Relaxed structures from a DFT study of the gas-phase addition MoO2(acac)2 + SiH4 → MoH(O)(SiH3O)(acac)2; acac: acetylacetonate

They can include metastable forms and fragments. Learned potentials proposed many of the starting structures.

A free molecule (10 C, 18 H, 1 Mo, 6 O and 1 Si atoms, singlet), relaxed in ωB97X-D3(BJ):
36
pbc="F F F"
Mo 1.168 0.699 -0.479
C -1.991 -1.647 1.64
H -2.192 -2.484 0.953
H -2.74 -0.869 1.435
H -2.088 -1.999 2.675
C -0.618 -1.101 1.336
O -0.481 -0.561 0.199
C 0.42 -1.267 2.28
H 0.179 -1.779 3.211
C 1.77 -1.011 2.016
C 2.839 -1.522 2.944
H 2.421 -1.976 3.852
H 3.435 -2.275 2.403
H 3.516 -0.697 3.21
O 2.223 -0.402 0.985
C -1.584 0.599 -3.839
H -2.62 0.888 -4.058
H -1.486 -0.497 -3.868
H -0.913 1.006 -4.611
C -1.13 1.087 -2.491
O 0.082 0.782 -2.197
C -1.966 1.833 -1.67
H -2.979 2.061 -1.998
C -1.459 2.441 -0.504
C -2.285 3.457 0.243
H -1.736 4.411 0.265
H -2.404 3.124 1.285
H -3.272 3.611 -0.212
O -0.306 2.228 -0.031
H 0.944 1.121 1.085
O 2.321 1.868 -0.652
O 1.902 -0.79 -1.423
Si 2.595 -2.223 -1.059
H 2.636 -3.024 -2.312
H 1.81 -3.002 -0.059
H 3.988 -2.089 -0.556
